Relaxed surfaces of CuAl2LiTe4 (I-4)

Miller indices refer to the conventional cell with roughly a = 6.2 Å, c = 11.9 Å. A slab's termination, or an adsorbate's site, needn't be the most stable one. Unless it was free, the lattice is the bulk crystal's, which may come from another functional.

A (101) slab (6 Al, 3 Cu, 3 Li and 12 Te atoms), relaxed in r2SCAN+rVV10 with the first 10 atoms held:
24
Lattice="6.1299 0 0 -3.065 6.7258 0 0 0 29.9205" pbc="T T F"
Te 1.579 5.933 11.878
Cu 3.065 3.932 12.586
Te 1.522 1.958 13.245
Li 0 6.597 13.951
Te -1.579 4.527 14.624
Al 0 2.536 15.315
Te 4.608 0.519 16.056
Al 3.065 5.2 16.679
Te 1.579 3.139 17.334
Cu 3.065 1.139 18.043
Te 1.042 4.721 7.459
Cu 2.827 6.109 8.281
Li 2.877 2.98 8.432
Te 1.592 0.664 9.247
Al 0.089 5.28 9.789
Te 4.585 3.327 10.568
Al -0.024 1.29 11.237
Te -1.532 5.874 18.693
Li 0.116 3.909 19.517
Te 4.679 1.725 19.982
Al 3.106 6.386 20.813
Al 2.69 2.192 21.519
Te 1.581 4.475 21.757
Te 1.54 0.353 22.803

A (100) slab (8 Al, 4 Cu, 4 Li and 16 Te atoms), relaxed in r2SCAN+rVV10:
32
Lattice="6.1299 0 0 0 11.9737 0 0 0 26.4997" pbc="T T F"
Te 4.491 4.717 7.01
Te 1.418 1.654 7.169
Li 0.053 6.396 8.18
Al 5.897 3.183 8.467
Cu 3.489 5.684 9.102
Al 2.517 0.628 9.184
Te 1.354 4.722 10.108
Te 1.418 10.449 10.078
Te 4.606 7.686 10.226
Te 4.636 1.633 10.251
Cu 0.077 0.082 11.604
Li 3.049 3.272 11.71
Al 3.023 9.174 11.727
Al 6.108 6.21 11.796
Te 4.593 10.713 13.145
Te 1.46 1.627 13.186
Te 1.605 7.614 13.313
Te 4.602 4.726 13.355
Al 3.087 0.224 14.703
Al 0.042 3.187 14.773
Li 0.016 9.259 14.79
Cu 2.988 6.069 14.896
Te 4.559 7.62 16.249
Te 4.589 1.699 16.274
Te 1.647 4.462 16.422
Te 1.711 10.709 16.392
Al 0.548 6.615 17.315
Cu 5.705 11.67 17.397
Al 3.298 9.17 18.032
Li 3.012 0.409 18.32
Te 1.647 7.64 19.331
Te 4.704 10.704 19.49

A (101) slab (6 Al, 3 Cu, 3 Li and 12 Te atoms), relaxed in r2SCAN+rVV10 with the first 10 atoms held:
24
Lattice="6.1299 0 0 -3.065 6.7258 0 0 0 29.9562" pbc="T T F"
Li 3.065 2.665 11.913
Te 1.486 0.594 12.586
Al 0 5.329 13.277
Te 4.608 3.312 14.019
Al 0 1.268 14.641
Te 1.579 5.933 15.297
Cu 3.065 3.932 16.006
Te 1.522 1.958 16.664
Li 0 6.597 17.37
Te -1.579 4.527 18.043
Te 1.53 3.424 7.164
Te -1.673 6.01 8.359
Al 2.605 1.544 8.471
Al -0.02 4.114 9.122
Te 4.711 1.964 9.891
Cu -2.99 6.643 10.502
Te 1.486 4.749 11.191
Al 0 2.567 18.762
Te 4.646 0.483 19.495
Al 3.217 5.174 20.171
Te 1.539 3.206 20.805
Cu 2.58 0.875 20.927
Li 0.872 5.525 22.174
Te -1.794 5.955 22.342

A (110) slab (6 Al, 3 Cu, 3 Li and 12 Te atoms), relaxed in r2SCAN+rVV10 with the first 8 atoms held:
24
Lattice="7.3912 0 0 -2.3074 7.0219 0 0 0 25.1624" pbc="T T F"
Cu 0 0 11.505
Te 0.075 2.589 11.465
Al 2.542 3.511 11.505
Te 2.648 6.142 11.545
Te -1.103 6.2 13.646
Al 3.696 0 13.672
Te 3.699 2.624 13.698
Li -1.154 3.511 13.672
Te 2.669 6.124 6.713
Te 0.057 2.703 7.138
Al 6.996 0.185 7.724
Cu 2.281 3.884 7.771
Li 1.558 6.894 9.095
Al -1.14 3.529 9.319
Te 3.78 2.622 9.365
Te -1.049 6.157 9.416
Al 0.001 0.084 15.822
Te 2.653 6.095 15.773
Te 0.178 2.712 15.924
Cu 2.866 3.482 16.025
Al 5.583 3.676 17.311
Li 3.531 0.048 17.826
Te -1.353 6.118 18.033
Te 3.56 2.675 18.35

A (102) slab (10 Al, 5 Cu, 5 Li and 20 Te atoms), relaxed in r2SCAN+rVV10 with the first 8 atoms held:
40
Lattice="6.1299 0 0 0 17.1369 0 0 0 22.9219" pbc="T T F"
Al 0 4.183 11.448
Te 4.551 6.291 11.427
Li 0 8.467 11.448
Te 4.587 10.67 11.443
Cu 0 12.752 11.448
Te 4.644 14.873 11.413
Al 0 17.036 11.448
Te 4.608 2.035 11.509
Te 4.686 2.121 6.74
Te 4.264 15.112 6.944
Te 4.525 6.351 6.967
Te 4.474 10.563 7.117
Li 5.84 13.005 7.31
Al 5.727 4.151 7.697
Cu 5.595 17.113 7.737
Al 5.695 8.449 7.861
Li 3.233 1.991 9.068
Cu 3.207 6.333 9.226
Al 3.123 14.965 9.197
Te 1.585 4.277 9.327
Te 1.665 8.438 9.321
Al 3.032 10.736 9.309
Te 1.504 12.825 9.332
Te 1.481 17.051 9.302
Te 1.623 12.709 13.45
Te 1.586 4.113 13.576
Te 1.539 8.382 13.608
Al 3.052 10.472 13.582
Te 1.525 17.128 13.591
Cu 3.241 2.071 13.702
Al 3.136 6.249 13.718
Li 3.129 14.947 13.708
Al 5.728 12.717 14.982
Cu 5.631 8.402 15.085
Al 5.611 17.109 15.157
Li 5.735 4.073 15.479
Te 4.518 10.592 15.757
Te 4.416 6.373 15.898
Te 4.705 14.82 16.019
Te 4.259 1.845 16.059

A (110) slab (12 Al, 6 Cu, 6 Li and 24 Te atoms), relaxed in r2SCAN+rVV10 with the first 24 atoms held:
48
Lattice="8.669 0 0 0 11.9737 0 0 0 27.344" pbc="T T F"
Cu 0 0 11.505
Al 4.335 0 11.505
Te 2.141 1.458 11.465
Te 6.528 1.458 11.545
Al 0 5.987 11.505
Cu 4.335 5.987 11.505
Te 2.193 7.444 11.545
Te 6.476 7.444 11.465
Te 4.375 4.529 13.646
Te 0.04 10.516 13.646
Li 2.167 2.993 13.672
Al 6.502 2.993 13.672
Te 8.629 4.529 13.698
Al 2.167 8.98 13.672
Li 6.502 8.98 13.672
Te 4.294 10.516 13.698
Al 0 0 15.839
Cu 4.335 0 15.839
Te 6.476 1.458 15.799
Cu 0 5.987 15.839
Al 4.335 5.987 15.839
Te 2.141 7.444 15.799
Te 2.193 1.458 15.879
Te 6.528 7.444 15.879
Te 6.613 1.499 6.893
Te 2.317 1.629 7.273
Cu 4.547 0.505 7.905
Al 0.026 0.566 7.909
Li 6.488 3.062 9.188
Te 0.078 4.628 9.309
Te 4.351 4.721 9.261
Li 3.737 7.399 9.277
Al 2.277 3.201 9.418
Te 0.44 10.401 9.358
Te 4.493 10.404 9.36
Al 6.829 9.619 10.109
Al 1.84 3.632 17.235
Al 6.392 9.188 17.926
Te 4.176 4.417 17.984
Te 8.229 4.415 17.986
Te 8.591 10.615 18.035
Li 4.932 1.412 18.067
Te 4.318 10.708 18.083
Li 2.181 9.049 18.156
Cu 4.122 6.492 19.439
Al 8.644 6.553 19.435
Te 6.352 7.616 20.071
Te 2.056 7.485 20.451
